Relaxed crystal structures

Sc16O15 (R-3m), relaxed in r2SCAN+rVV10:
{"group": "R-3m", "cell": {"a": 6.28, "c": 30.711}, "sites": [["Sc", "6c", 0, 0, 0.1256], ["Sc", "6c", 0, 0, 0.3763], ["Sc", "18h", 0.1658, 0.8342, 0.2091], ["Sc", "18h", 0.167, 0.833, 0.9581], ["O", "3a", 0, 0, 0], ["O", "6c", 0, 0, 0.2507], ["O", "9d", 0.5, 0, 0.5], ["O", "9e", 0.5, 0, 0], ["O", "18h", 0.1635, 0.8365, 0.0827]]}

Sc3TiO6 (R-3), relaxed in r2SCAN+rVV10:
{"group": "R-3", "cell": {"a": 8.854, "c": 10.227}, "sites": [["Sc", "18f", 0.0419, 0.2665, 0.2046], ["Ti", "3a", 0, 0, 0], ["Ti", "3b", 0, 0, 0.5], ["O", "18f", 0.0242, 0.2127, 0.4009], ["O", "18f", 0.0276, 0.1881, 0.876]]}

Sc3TiO6 (Ia-3), relaxed in r2SCAN+rVV10:
{"group": "Ia-3", "cell": {"a": 9.743}, "sites": [["Ti", "8b", 0.25, 0.25, 0.25], ["Sc", "24d", 0.4654, 0, 0.25], ["O", "48e", 0.3896, 0.155, 0.379]]}

Sc5O7 (C2/m), relaxed in r2SCAN+rVV10:
{"group": "C2/m", "cell": {"a": 10.085, "b": 2.993, "c": 8.947, "beta": 105.48}, "sites": [["Sc", "2a", 0, 0, 0], ["Sc", "4i", 0.109, 0, 0.4168], ["Sc", "4i", 0.3025, 0, 0.1895], ["O", "2d", 0, 0.5, 0.5], ["O", "4i", 0.0445, 0, 0.7871], ["O", "4i", 0.2602, 0, 0.6425], ["O", "4i", 0.3427, 0, 0.9472]]}

Sc5O7 (C2/m), relaxed in r2SCAN+rVV10:
{"group": "C2/m", "cell": {"a": 10.382, "b": 3.107, "c": 9.071, "beta": 89.15}, "sites": [["Sc", "2a", 0, 0, 0], ["Sc", "4i", 0.2596, 0, 0.1576], ["Sc", "4i", 0.8726, 0, 0.4307], ["O", "2d", 0, 0.5, 0.5], ["O", "4i", 0.8936, 0, 0.197], ["O", "4i", 0.2394, 0, 0.3771], ["O", "4i", 0.6411, 0, 0.063]]}

YSc2O4 (Cmcm), relaxed in r2SCAN+rVV10:
{"group": "Cmcm", "cell": {"a": 3.113, "b": 10.305, "c": 10.259}, "sites": [["Y", "4c", 0, 0.1204, 0.25], ["Sc", "8f", 0, 0.3712, 0.0688], ["O", "4a", 0, 0, 0], ["O", "4c", 0, 0.4607, 0.25], ["O", "8f", 0, 0.2737, 0.615]]}

Sc3ZrO6 (P21/m), relaxed in r2SCAN+rVV10:
{"group": "P2_1/m", "cell": {"a": 8.485, "b": 3.109, "c": 8.713, "beta": 107.02}, "sites": [["Sc", "2e", 0.0668, 0.25, 0.169], ["Sc", "2e", 0.3306, 0.25, 0.9166], ["Sc", "2e", 0.8218, 0.25, 0.4907], ["Zr", "2e", 0.4509, 0.25, 0.3082], ["O", "2e", 0.0311, 0.25, 0.3925], ["O", "2e", 0.0972, 0.25, 0.934], ["O", "2e", 0.3845, 0.25, 0.5348], ["O", "2e", 0.5791, 0.25, 0.9075], ["O", "2e", 0.6869, 0.25, 0.2467], ["O", "2e", 0.7619, 0.25, 0.7238]]}

Sc3ZrO6 (Ia-3), relaxed in r2SCAN+rVV10:
{"group": "Ia-3", "cell": {"a": 9.914}, "sites": [["Zr", "8b", 0.25, 0.25, 0.25], ["Sc", "24d", 0.4746, 0, 0.25], ["O", "48e", 0.3933, 0.1463, 0.3776]]}

ScTiO (P4/nmm), relaxed in r2SCAN+rVV10:
{"group": "P4/nmm", "origin": 2, "cell": {"a": 3.181, "c": 7.849}, "sites": [["Sc", "2c", 0.25, 0.25, 0.151], ["Ti", "2c", 0.25, 0.25, 0.5938], ["O", "2c", 0.25, 0.25, 0.872]]}

YSc2O4 (Cmmm), relaxed in r2SCAN+rVV10:
{"group": "Cmmm", "cell": {"a": 6.228, "b": 8.795, "c": 3.308}, "sites": [["Y", "2a", 0, 0, 0], ["Sc", "4f", 0.25, 0.25, 0.5], ["O", "4h", 0.2348, 0, 0.5], ["O", "4i", 0, 0.2511, 0]]}

Sc3O4 (Cmmm), relaxed in r2SCAN+rVV10:
{"group": "Cmmm", "cell": {"a": 6.258, "b": 8.567, "c": 3.136}, "sites": [["Sc", "2a", 0, 0, 0], ["Sc", "4f", 0.25, 0.25, 0.5], ["O", "4h", 0.2204, 0, 0.5], ["O", "4i", 0, 0.2438, 0]]}
